Relaxed structures: CuAu(101) on Cu2O(111) (cuprite structure)

The metal film is strained to fit the substrate, and the learned potential PET-MAD placed it. DFT then relaxed the substrate's upper half and the film's two nearest planes, with the rest of the film rigid.

The substrate's slab alone (48 Cu and 24 O atoms), relaxed in r2SCAN+rVV10:
72
Lattice="8.9708 5.1793 0 -8.9708 5.1793 0 0 0 28.285" pbc="T T F"
O -8.527 5.028 5.5
O -2.547 5.028 5.5
O 3.434 5.028 5.5
Cu -2.562 3.344 6.139
Cu 3.418 3.344 6.139
Cu 0.428 8.524 6.139
Cu -4.051 5.77 6.181
Cu 1.93 5.77 6.181
Cu 7.91 5.77 6.181
Cu -7.151 5.974 6.198
Cu -1.171 5.974 6.198
Cu 4.81 5.974 6.198
Cu -4.913 3.242 6.388
Cu 1.068 3.242 6.388
Cu -1.922 8.421 6.388
O -2.555 1.579 6.677
O -5.546 6.758 6.677
O 0.435 6.758 6.677
O -0.022 3.451 7.92
O 5.958 3.451 7.92
O 2.968 8.63 7.92
Cu -2.826 1.663 8.526
Cu -5.816 6.842 8.526
Cu 0.164 6.842 8.526
Cu 0.027 1.746 8.591
Cu -7.46 4.321 8.583
Cu -1.48 4.321 8.583
Cu 4.501 4.321 8.583
Cu -2.964 6.925 8.591
Cu 3.017 6.925 8.591
Cu -4.535 4.311 8.654
Cu 1.445 4.311 8.654
Cu 7.426 4.311 8.654
O 0 0 9.155
O -2.99 5.179 9.155
O 2.99 5.179 9.155
O -2.974 1.849 10.34
O 2.868 1.815 10.323
O -0.051 6.747 10.339
Cu -4.545 2.697 10.811
Cu 1.296 2.697 10.794
Cu -1.544 7.716 10.827
Cu 4.421 2.657 10.862
Cu -6.098 5.24 10.897
Cu 6.021 5.267 10.885
Cu 1.446 7.673 10.898
Cu -3.098 5.128 11.004
Cu 3.118 5.176 11.001
Cu -0.022 10.147 10.993
Cu -1.479 2.592 11.124
Cu -0.009 5.056 11.078
O 5.965 3.511 11.399
O 2.878 8.676 11.467
O -0.044 3.418 11.929
O -0.019 9.852 12.826
O -3.25 5.065 12.861
O 3.284 5.116 12.854
Cu -2.928 7.901 13.119
Cu 3.351 7.925 13.138
Cu 1.113 2.67 13.208
Cu 7.541 5.799 13.245
Cu 1.629 5.88 13.246
Cu -3.115 3.276 13.335
Cu 3.427 3.307 13.293
Cu -7.401 5.521 13.264
Cu -1.613 5.822 13.291
Cu -4.76 6.055 13.303
Cu -0.121 8.069 13.277
Cu 4.784 6.009 13.399
O 2.671 1.699 13.93
O 0.001 6.377 13.888
O -2.712 1.646 14.007

The strained film alone (32 Au and 32 Cu atoms), relaxed in r2SCAN+rVV10:
64
Lattice="8.9708 5.1793 0 -8.9708 5.1793 0 0 0 28.285" pbc="T T F"
Au 1.931 2.179 15.665
Au -0.313 3.472 15.673
Au -2.552 4.774 15.693
Au 6.418 4.774 15.703
Au -4.794 6.069 15.688
Au 4.173 6.064 15.697
Au 1.933 7.365 15.717
Au -0.312 8.658 15.679
Cu -0.304 0.895 15.819
Cu -2.548 2.19 15.796
Cu -4.79 3.486 15.827
Cu 4.179 3.484 15.833
Cu -7.033 4.784 15.823
Cu 1.933 4.78 15.839
Cu -0.304 6.076 15.832
Cu -2.546 7.372 15.828
Cu 0.658 2.559 18.07
Cu -1.581 3.852 18.078
Cu -3.827 5.148 18.082
Cu 5.148 5.148 18.088
Cu -6.073 6.443 18.074
Cu 2.902 6.446 18.087
Cu 0.66 7.739 18.078
Cu -1.585 9.034 18.08
Au -1.584 1.265 18.168
Au -3.824 2.56 18.175
Au -6.069 3.855 18.173
Au 2.903 3.855 18.182
Au -8.313 5.149 18.175
Au 0.661 5.15 18.177
Au -1.583 6.444 18.181
Au -3.828 7.736 18.176
Cu -0.596 0.383 20.487
Cu -2.839 1.678 20.487
Au 1.647 1.678 20.487
Cu -5.081 2.972 20.487
Au -0.596 2.972 20.487
Cu 3.889 2.972 20.487
Cu -7.324 4.267 20.487
Au -2.839 4.267 20.487
Cu 1.647 4.267 20.487
Au 6.132 4.267 20.487
Au -5.081 5.562 20.487
Cu -0.596 5.562 20.487
Au 3.889 5.562 20.487
Cu -2.839 6.857 20.487
Au 1.647 6.857 20.487
Au -0.596 8.152 20.487
Cu 0.286 1.911 22.703
Cu -1.956 3.206 22.703
Au 2.529 3.206 22.703
Cu -4.199 4.501 22.703
Au 0.286 4.501 22.703
Cu 4.772 4.501 22.703
Cu -6.442 5.796 22.703
Au -1.956 5.796 22.703
Cu 2.529 5.796 22.703
Au 7.014 5.795 22.703
Au -4.199 7.09 22.703
Cu 0.286 7.09 22.703
Au 4.772 7.09 22.703
Cu -1.956 8.385 22.703
Au 2.529 8.385 22.703
Au 0.286 9.68 22.703

The substrate's slab alone (48 Cu and 24 O atoms), relaxed in r2SCAN+rVV10:
72
Lattice="8.9708 5.1793 0 -8.9708 5.1793 0 0 0 28.285" pbc="T T F"
O -8.527 5.028 5.5
O -2.547 5.028 5.5
O 3.434 5.028 5.5
Cu -2.562 3.344 6.139
Cu 3.418 3.344 6.139
Cu 0.428 8.524 6.139
Cu -4.051 5.77 6.181
Cu 1.93 5.77 6.181
Cu 7.91 5.77 6.181
Cu -7.151 5.974 6.198
Cu -1.171 5.974 6.198
Cu 4.81 5.974 6.198
Cu -4.913 3.242 6.388
Cu 1.068 3.242 6.388
Cu -1.922 8.421 6.388
O -2.555 1.579 6.677
O -5.546 6.758 6.677
O 0.435 6.758 6.677
O -0.022 3.451 7.92
O 5.958 3.451 7.92
O 2.968 8.63 7.92
Cu -2.826 1.663 8.526
Cu -5.816 6.842 8.526
Cu 0.164 6.842 8.526
Cu 0.027 1.746 8.591
Cu -7.46 4.321 8.583
Cu -1.48 4.321 8.583
Cu 4.501 4.321 8.583
Cu -2.964 6.925 8.591
Cu 3.017 6.925 8.591
Cu -4.535 4.311 8.654
Cu 1.445 4.311 8.654
Cu 7.426 4.311 8.654
O 0 0 9.155
O -2.99 5.179 9.155
O 2.99 5.179 9.155
O -3.019 1.743 10.332
O 2.962 1.743 10.332
O -0.029 6.922 10.332
Cu -1.463 2.598 10.844
Cu -4.454 7.777 10.844
Cu 1.527 7.777 10.844
Cu 1.454 2.595 10.927
Cu -6.028 5.176 10.917
Cu -0.048 5.176 10.917
Cu 5.933 5.176 10.917
Cu -1.536 7.774 10.927
Cu 4.445 7.774 10.927
Cu -3.168 5.231 11.001
Cu 2.813 5.231 11.001
Cu 8.793 5.231 11.001
O -5.983 3.466 11.591
O -0.003 3.466 11.591
O 5.978 3.466 11.591
O -3.441 5.297 12.847
O 2.539 5.297 12.847
O 8.52 5.297 12.847
Cu -1.085 3.625 13.129
Cu 4.895 3.625 13.129
Cu 1.905 8.804 13.129
Cu 1.152 0.904 13.317
Cu -1.838 6.083 13.317
Cu 4.142 6.083 13.317
Cu -4.936 6.286 13.333
Cu 1.045 6.286 13.333
Cu 7.025 6.286 13.333
Cu -3.434 3.526 13.378
Cu 2.547 3.526 13.378
Cu -0.444 8.706 13.378
O 2.531 1.841 14.016
O -0.459 7.02 14.016
O 5.521 7.02 14.016

The strained film alone (32 Au and 32 Cu atoms), relaxed in r2SCAN+rVV10:
64
Lattice="8.9708 5.1793 0 -8.9708 5.1793 0 0 0 28.285" pbc="T T F"
Au 1.433 2.067 15.836
Au -0.809 3.362 15.836
Au -3.052 4.657 15.836
Au 5.919 4.657 15.836
Au -5.295 5.952 15.836
Au 3.676 5.952 15.836
Au 1.433 7.247 15.836
Au -0.809 8.542 15.836
Cu -0.803 0.783 16.04
Cu -3.046 2.077 16.04
Cu -5.288 3.372 16.04
Cu 3.682 3.372 16.04
Cu -7.531 4.667 16.04
Cu 1.44 4.667 16.04
Cu -0.803 5.962 16.04
Cu -3.046 7.257 16.04
Cu 0.083 2.317 18.225
Cu -2.159 3.612 18.225
Cu -4.402 4.907 18.225
Cu 4.569 4.907 18.225
Cu -6.645 6.202 18.225
Cu 2.326 6.202 18.225
Cu 0.083 7.497 18.225
Cu -2.159 8.791 18.225
Au 2.326 3.612 18.362
Au 0.083 4.907 18.362
Au -2.16 6.201 18.362
Au 6.811 6.202 18.362
Au -4.402 7.496 18.362
Au 4.569 7.496 18.362
Au 2.326 8.791 18.362
Au 0.083 10.086 18.362
Au 1.066 1.431 20.664
Au -1.176 2.725 20.664
Cu 3.309 2.725 20.664
Au -3.419 4.02 20.664
Cu 1.067 4.02 20.664
Au 5.552 4.02 20.664
Au -5.662 5.315 20.664
Cu -1.176 5.315 20.664
Au 3.309 5.315 20.664
Cu 7.795 5.315 20.664
Cu -3.419 6.61 20.664
Au 1.066 6.61 20.664
Cu 5.552 6.61 20.664
Au -1.176 7.905 20.664
Cu 3.309 7.905 20.664
Cu 1.066 9.2 20.664
Cu -0.294 1.664 22.88
Cu -2.537 2.959 22.88
Au 1.949 2.959 22.88
Cu -4.779 4.254 22.88
Au -0.294 4.254 22.88
Cu 4.192 4.254 22.88
Cu -7.022 5.549 22.88
Au -2.537 5.549 22.88
Cu 1.949 5.549 22.88
Au 6.434 5.549 22.88
Au -4.779 6.843 22.88
Cu -0.294 6.843 22.88
Au 4.192 6.843 22.88
Cu -2.537 8.138 22.88
Au 1.949 8.138 22.88
Au -0.294 9.433 22.88
